Relaxed point defects in As2PB3 (Cc)

Each is one defect in a periodic cell, named by the atoms that it adds and removes. Nearby atoms may have rearranged, and its site needn't be the most stable one. Unless it was free, the lattice is the bulk crystal's, which may come from another functional.

One interstitial H atom (As24B36HP12, charge +1), loosely relaxed in r2SCAN:
73
Lattice="0 -9.9702 0 -6.7167 -4.9851 -5.4291 3.8312 0 -10.85" pbc="T T T"
P -2.875 -10.789 -15.927
As -0.95 -7.448 -13.553
As -3.828 -5.809 -13.562
As -3.829 -12.443 -13.512
As -0.95 -10.798 -13.516
P -3.841 -9.119 -13.489
P -0.948 -4.163 -13.544
B -1.87 -12.531 -12.888
B -1.973 -9.119 -12.887
B 1.008 -7.545 -12.908
B 0.916 -4.142 -12.908
B 1.012 -10.729 -12.821
B -1.878 -5.74 -12.821
As -4.784 -7.463 -10.854
As -4.79 -14.113 -10.848
As -1.903 -12.474 -10.834
P -4.787 -10.774 -10.842
P 0.975 -10.776 -10.837
As -1.912 -9.118 -10.831
As 0.966 -7.478 -10.845
P -1.909 -5.789 -10.834
As 0.969 -4.148 -10.835
B -2.93 -10.793 -10.195
B -2.835 -7.39 -10.189
B -0.056 -5.808 -10.188
B 0.054 -2.409 -10.192
B 2.828 -0.83 -10.192
B 0.046 -9.194 -10.115
B 2.902 -7.43 -10.148
B -2.839 -4.208 -10.111
B 2.9 -4.18 -10.024
As -5.728 -12.467 -8.165
P -5.719 -9.11 -8.203
As -2.87 -10.798 -8.136
P 0.011 -9.145 -8.131
As -2.864 -7.442 -8.134
As -5.757 -5.813 -8.133
As 0.004 -5.809 -8.129
P -2.87 -4.159 -8.128
As 0.012 -2.459 -8.136
B -3.79 -12.518 -7.479
B -3.887 -9.127 -7.496
B 1.858 -9.138 -7.475
B -0.912 -7.54 -7.487
B -1.013 -4.134 -7.49
B 1.956 -2.529 -7.464
B -0.919 -10.723 -7.407
B -3.807 -5.737 -7.411
B 1.955 -5.736 -7.387
As -6.701 -14.112 -5.419
As -3.828 -12.479 -5.421
P -0.951 -10.775 -5.421
As -3.838 -9.115 -5.427
As -6.693 -7.497 -5.42
As -0.952 -7.489 -5.437
P -3.84 -5.789 -5.436
As -0.958 -4.132 -5.437
B -4.749 -7.393 -4.765
B 1.005 -7.402 -4.79
B -1.989 -5.81 -4.82
B -1.875 -2.406 -4.773
B 0.896 -0.819 -4.762
B -4.817 -10.795 -4.739
B -1.881 -9.196 -4.697
B -4.753 -4.211 -4.686
B 1.01 -4.186 -4.739
As -1.953 -5.819 -2.781
P -1.908 -9.148 -2.707
As -1.902 -2.468 -2.715
B 0.048 -5.738 -2.328
B -0.061 -9.128 -2.053
B 0.041 -2.565 -2.058
H -0.249 -5.492 -1.082

One interstitial H atom (As24B36HP12, charge -1), loosely relaxed in r2SCAN:
73
Lattice="0 -9.9702 0 -6.7167 -4.9851 -5.4291 3.8312 0 -10.85" pbc="T T T"
As -2.881 -14.117 -16.239
As -0.977 -10.803 -13.584
As -0.969 -7.462 -13.583
P -0.962 -4.169 -13.555
B -1.892 -12.531 -12.917
B -1.991 -9.135 -12.92
B 0.974 -7.554 -12.905
B 0.893 -4.148 -12.915
B 0.97 -10.732 -12.83
B -1.896 -5.754 -12.84
As -1.925 -12.476 -10.858
P -4.786 -10.769 -10.854
As -1.917 -9.13 -10.854
As -4.774 -7.524 -10.862
P -1.925 -5.801 -10.851
P 3.817 -5.805 -10.852
As 0.951 -4.144 -10.857
As 3.816 -2.502 -10.855
P 0.945 -10.782 -10.845
As 0.945 -7.494 -10.848
B -2.939 -10.791 -10.205
B -2.836 -7.413 -10.201
B 2.891 -7.404 -10.196
B -0.071 -5.812 -10.204
B 0.027 -2.42 -10.203
B 2.79 -0.831 -10.196
B 0.021 -9.205 -10.123
B -2.856 -4.218 -10.13
B 2.901 -4.218 -10.127
As -2.897 -10.8 -8.14
P -0.009 -9.157 -8.135
As -2.891 -7.469 -8.142
As 2.868 -7.459 -8.141
As -0.018 -5.82 -8.147
P -2.893 -4.17 -8.142
P 2.869 -4.172 -8.14
As -0.007 -2.477 -8.148
As 2.861 -0.842 -8.139
B -3.813 -12.531 -7.492
B -3.945 -9.135 -7.5
B 1.849 -9.137 -7.491
B -0.938 -7.548 -7.497
B -1.038 -4.149 -7.497
B 1.946 -2.573 -7.488
B -0.938 -10.742 -7.412
B -3.812 -5.756 -7.41
B 1.943 -5.747 -7.411
As -3.851 -12.469 -5.433
P -0.919 -10.832 -5.435
As -3.871 -9.125 -5.449
As 1.907 -9.135 -5.43
As -0.937 -7.445 -5.45
P -3.854 -5.805 -5.423
As -0.985 -4.146 -5.437
B -4.89 -10.788 -4.802
B -4.796 -7.409 -4.796
B 1.013 -7.371 -4.791
B -2 -5.813 -4.788
B -1.895 -2.418 -4.786
B 0.931 -0.88 -4.787
B -4.762 -4.216 -4.684
B 0.972 -4.224 -4.711
B -1.361 -9.199 -4.508
H -0.201 -9.156 -4.125
As 0.952 -7.456 -2.715
As -1.933 -5.827 -2.72
P 0.944 -4.173 -2.726
As -1.919 -2.468 -2.723
As 0.955 -0.849 -2.706
P -1.906 -9.155 -2.641
B 0.029 -2.571 -2.063
B -0.051 -9.137 -2
B 0.023 -5.75 -1.989

One interstitial H atom (As24B36HP12, atomic moments summing to 0.6 μB), relaxed in r2SCAN:
73
Lattice="0 -9.9702 0 -6.7167 -4.9851 -5.4291 3.8312 0 -10.85" pbc="T T T"
P -2.877 -10.785 -15.779
As -0.947 -7.443 -13.555
As -3.825 -5.809 -13.563
As -3.846 -12.464 -13.503
As -0.926 -10.794 -13.499
P -3.847 -9.111 -13.5
P -0.949 -4.157 -13.547
B -1.875 -12.526 -12.887
B -1.973 -9.115 -12.892
B 1.013 -7.531 -12.912
B 0.914 -4.14 -12.915
B 1.021 -10.721 -12.796
B -1.876 -5.736 -12.823
As -4.797 -14.128 -10.853
P -4.788 -10.77 -10.853
As -4.788 -7.453 -10.858
As -1.904 -12.472 -10.835
P 0.984 -10.773 -10.827
As -1.913 -9.114 -10.836
As 0.975 -7.474 -10.845
P -1.91 -5.787 -10.835
As 0.97 -4.145 -10.843
B -2.933 -10.79 -10.199
B -2.839 -7.387 -10.191
B -0.054 -5.806 -10.193
B 0.053 -2.409 -10.19
B 2.836 -0.825 -10.193
B 0.047 -9.188 -10.115
B 2.896 -7.433 -10.108
B -2.844 -4.207 -10.114
B 2.893 -4.172 -10.025
As -5.734 -12.449 -8.206
As -2.878 -10.795 -8.139
P 0.008 -9.147 -8.128
As -2.876 -7.447 -8.135
As -0.001 -5.809 -8.133
P -2.88 -4.154 -8.131
As 0.011 -2.458 -8.133
B -3.806 -12.512 -7.485
B 1.853 -9.155 -7.461
B -3.906 -9.131 -7.498
B -0.921 -7.54 -7.49
B -1.021 -4.133 -7.492
B 1.956 -2.521 -7.457
B -0.926 -10.722 -7.408
B -3.816 -5.735 -7.417
B 1.953 -5.736 -7.395
As -6.707 -14.098 -5.421
As -3.839 -12.466 -5.419
P -0.957 -10.773 -5.419
As -3.849 -9.122 -5.423
As -6.7 -7.499 -5.426
As -0.955 -7.488 -5.44
P -3.845 -5.786 -5.444
As -0.962 -4.129 -5.439
B -4.755 -7.391 -4.77
B 1.012 -7.411 -4.812
B -2.001 -5.807 -4.824
B -1.883 -2.405 -4.774
B 0.891 -0.82 -4.756
B -4.813 -10.792 -4.692
B -1.889 -9.193 -4.698
B -4.757 -4.206 -4.691
B 1.013 -4.174 -4.746
As -1.939 -5.808 -2.791
P 0.982 -4.13 -2.794
P -1.907 -9.142 -2.703
As -1.906 -2.459 -2.711
As 0.948 -0.821 -2.7
B 0.039 -5.731 -2.361
B -0.057 -9.106 -2.059
B 0.04 -2.565 -2.065
H -0.026 -5.692 -1.123
